Relaxed crystal structures

Sc4BCl6 (Pbam), relaxed in r2SCAN+rVV10:
{"group": "Pbam", "cell": {"a": 11.744, "b": 12.188, "c": 3.581}, "sites": [["Sc", "4g", 0.1254, 0.1477, 0], ["Sc", "4h", 0.106, 0.9164, 0.5], ["B", "2a", 0, 0, 0], ["Cl", "4g", 0.2331, 0.8185, 0], ["Cl", "4h", 0.0197, 0.2591, 0.5], ["Cl", "4h", 0.2404, 0.5699, 0.5]]}

Sc4NCl6 (Pbam), relaxed in r2SCAN+rVV10:
{"group": "Pbam", "cell": {"a": 11.507, "b": 11.91, "c": 3.478}, "sites": [["Sc", "4g", 0.1239, 0.1415, 0], ["Sc", "4h", 0.0987, 0.9195, 0.5], ["N", "2a", 0, 0, 0], ["Cl", "4g", 0.2284, 0.816, 0], ["Cl", "4h", 0.021, 0.2604, 0.5], ["Cl", "4h", 0.2375, 0.5637, 0.5]]}

Zr4NCl6 (P-3m1), relaxed in r2SCAN+rVV10:
{"group": "P-3m1", "cell": {"a": 3.403, "c": 21.775}, "sites": [["N", "1a", 0, 0, 0], ["Zr", "2d", "1/3", "2/3", 0.0518], ["Cl", "2d", "2/3", "1/3", 0.1334], ["Cl", "2d", "1/3", "2/3", 0.2732], ["Zr", "2d", "2/3", "1/3", 0.3516], ["Cl", "2d", "1/3", "2/3", 0.43]]}

Hg4ZrCl6 (P-31m), relaxed in r2SCAN+rVV10:
{"group": "P-31m", "cell": {"a": 6.034, "c": 8.421}, "sites": [["Zr", "1a", 0, 0, 0], ["Cl", "6k", 0.3304, 0, 0.1716], ["Hg", "1b", 0, 0, 0.5], ["Hg", "3g", 0.5, 0, 0.5]]}

Hg4TaCl6 (P-31m), relaxed in r2SCAN+rVV10:
{"group": "P-31m", "cell": {"a": 6.007, "c": 8.752}, "sites": [["Ta", "1a", 0, 0, 0], ["Cl", "6k", 0.319, 0, 0.156], ["Hg", "1b", 0, 0, 0.5], ["Hg", "3g", 0.5, 0, 0.5]]}

Hg4TaCl6 (P-31m), relaxed in r2SCAN:
{"group": "P-31m", "cell": {"a": 6.113, "c": 8.868}, "sites": [["Ta", "1a", 0, 0, 0], ["Cl", "6k", 0.3136, 0, 0.1545], ["Hg", "1b", 0, 0, 0.5], ["Hg", "3g", 0.5, 0, 0.5]]}

Hg4NbCl6 (P-31m), relaxed in r2SCAN+rVV10:
{"group": "P-31m", "cell": {"a": 6.005, "c": 8.724}, "sites": [["Nb", "1a", 0, 0, 0], ["Cl", "6k", 0.3203, 0, 0.1569], ["Hg", "1b", 0, 0, 0.5], ["Hg", "3g", 0.5, 0, 0.5]]}

Hg4TaCl6 (C2/m), relaxed in r2SCAN+rVV10:
{"group": "C2/m", "cell": {"a": 6.043, "b": 10.343, "c": 9.138, "beta": 107.75}, "sites": [["Ta", "2a", 0, 0, 0], ["Cl", "4i", 0.3919, 0, 0.1526], ["Cl", "8j", 0.9179, 0.1601, 0.159], ["Hg", "2c", 0, 0, 0.5], ["Hg", "2d", 0, 0.5, 0.5], ["Hg", "4f", 0.25, 0.25, 0.5]]}

Hg4TaCl6 (C2/m), relaxed in r2SCAN+rVV10:
{"group": "C2/m", "cell": {"a": 6.123, "b": 10.287, "c": 8.671, "beta": 87.54}, "sites": [["Ta", "2a", 0, 0, 0], ["Cl", "4i", 0.6737, 0, 0.1547], ["Cl", "8j", 0.1457, 0.1607, 0.1589], ["Hg", "4i", 0.7646, 0, 0.4995], ["Hg", "4h", 0, 0.2634, 0.5]]}

HgZn4Cl6 (P-4m2), relaxed in r2SCAN:
{"group": "P-4m2", "cell": {"a": 3.721, "c": 20.449}, "sites": [["Zn", "1a", 0, 0, 0], ["Zn", "2f", 0.5, 0.5, 0.267], ["Zn", "1d", 0, 0, 0.5], ["Hg", "1c", 0.5, 0.5, 0.5], ["Cl", "2g", 0, 0.5, 0.0649], ["Cl", "2g", 0, 0.5, 0.7978], ["Cl", "2g", 0, 0.5, 0.3327]]}

HgZn4Cl6 (P2221), relaxed in r2SCAN+rVV10:
{"group": "P222_1", "cell": {"a": 5.414, "b": 20.398, "c": 4.781}, "sites": [["Zn", "2a", 0.75, 0, 0], ["Zn", "4e", 0.2499, 0.267, 0.0003], ["Zn", "2b", 0.1303, 0.5, 0], ["Hg", "2b", 0.6455, 0.5, 0], ["Cl", "2c", 0, 0.0675, 0.25], ["Cl", "2d", 0.5, 0.9325, 0.25], ["Cl", "2c", 0, 0.8006, 0.25], ["Cl", "2d", 0.5, 0.1994, 0.25], ["Cl", "2c", 0, 0.3354, 0.25], ["Cl", "2d", 0.5, 0.665, 0.25]]}

Hg4TaCl6 (Cmcm), relaxed in r2SCAN+rVV10:
{"group": "Cmcm", "cell": {"a": 10.975, "b": 6.227, "c": 16.94}, "sites": [["Ta", "4a", 0, 0, 0], ["Cl", "8f", 0, 0.3112, 0.0794], ["Cl", "16h", 0.1523, 0.8462, 0.0803], ["Hg", "4c", 0, 0.0913, 0.25], ["Hg", "4c", 0, 0.5975, 0.25], ["Hg", "8g", 0.2499, 0.0845, 0.25]]}

Hg4TaCl6 (Ama2), relaxed in r2SCAN+rVV10:
{"group": "Ama2", "cell": {"a": 16.895, "b": 6.346, "c": 10.803}, "sites": [["Ta", "4a", 0, 0, 0], ["Cl", "8c", 0.0801, 0.3048, -0.0008], ["Cl", "8c", 0.0802, 0.8472, 0.154], ["Cl", "8c", 0.0802, 0.8476, 0.8448], ["Hg", "4b", 0.25, 0.763, 0.9826], ["Hg", "4b", 0.25, 0.6383, 0.6077], ["Hg", "4b", 0.25, 0.5161, 0.2299], ["Hg", "4b", 0.25, 0.3907, 0.855]]}

Hg4TaCl6 (C2/m), relaxed in r2SCAN+rVV10:
{"group": "C2/m", "cell": {"a": 6.215, "b": 10.992, "c": 8.694, "beta": 103.61}, "sites": [["Ta", "2a", 0, 0, 0], ["Cl", "4i", 0.3616, 0, 0.1625], ["Cl", "8j", 0.8959, 0.1526, 0.1593], ["Hg", "8j", 0.2533, 0.125, 0.503]]}

Hg4HfCl6 (C2/m), relaxed in r2SCAN:
{"group": "C2/m", "cell": {"a": 8.144, "b": 12.664, "c": 6.996, "beta": 99.19}, "sites": [["Hf", "2a", 0, 0, 0], ["Cl", "4i", 0.8497, 0, 0.2876], ["Cl", "8j", 0.1889, 0.1359, 0.1513], ["Hg", "4h", 0, 0.187, 0.5], ["Hg", "4h", 0, 0.3965, 0.5]]}

Hg4TaCl6 (C2/m), no spin, relaxed in r2SCAN+rVV10:
{"group": "C2/m", "cell": {"a": 6.238, "b": 10.98, "c": 8.683, "beta": 103.68}, "sites": [["Hg", "8j", 0.2463, 0.375, 0.4966], ["Ta", "2a", 0, 0, 0], ["Cl", "4i", 0.3608, 0, 0.1625], ["Cl", "8j", 0.1033, 0.1527, 0.8404]]}

Hg4TaCl6 (Pm), relaxed in r2SCAN+rVV10:
{"group": "Pm", "cell": {"a": 6.228, "b": 33.8, "c": 6.296, "beta": 119.15}, "sites": [["Ta", "2c", 0, 0.1247, 0], ["Ta", "2c", -0.0004, 0.3749, 0], ["Cl", "2c", 0.3074, 0.165, -0.001], ["Cl", "2c", -0.0051, 0.1646, 0.3051], ["Cl", "2c", 0.6918, 0.1643, 0.696], ["Cl", "2c", 0.6918, 0.0842, 0.0024], ["Cl", "2c", 0.004, 0.0846, 0.6958], ["Cl", "2c", 0.3063, 0.0848, 0.3053], ["Cl", "2c", 0.3066, 0.3344, -0.0021], ["Cl", "2c", -0.0049, 0.3349, 0.3051], ["Cl", "2c", 0.6921, 0.3351, 0.6953], ["Cl", "2c", 0.6925, 0.4154, 0.0019], ["Cl", "2c", 0.004, 0.4149, 0.6948], ["Cl", "2c", 0.3071, 0.4146, 0.3045], ["Hg", "2c", 0.215, 0.2499, 0.2471], ["Hg", "2c", 0.7098, 0.2499, 0.2465], ["Hg", "2c", 0.9643, 0.2499, 0.7465], ["Hg", "2c", 0.4598, 0.25, 0.7468], ["Hg", "1b", 0.7846, 0.5, 0.7536], ["Hg", "1b", 0.2899, 0.5, 0.7542], ["Hg", "1b", 0.0354, 0.5, 0.2542], ["Hg", "1b", 0.5399, 0.5, 0.2539], ["Hg", "1a", 0.753, 0, 0.7836], ["Hg", "1a", 0.7535, 0, 0.2899], ["Hg", "1a", 0.2535, 0, 0.0347], ["Hg", "1a", 0.2533, 0, 0.5396]]}
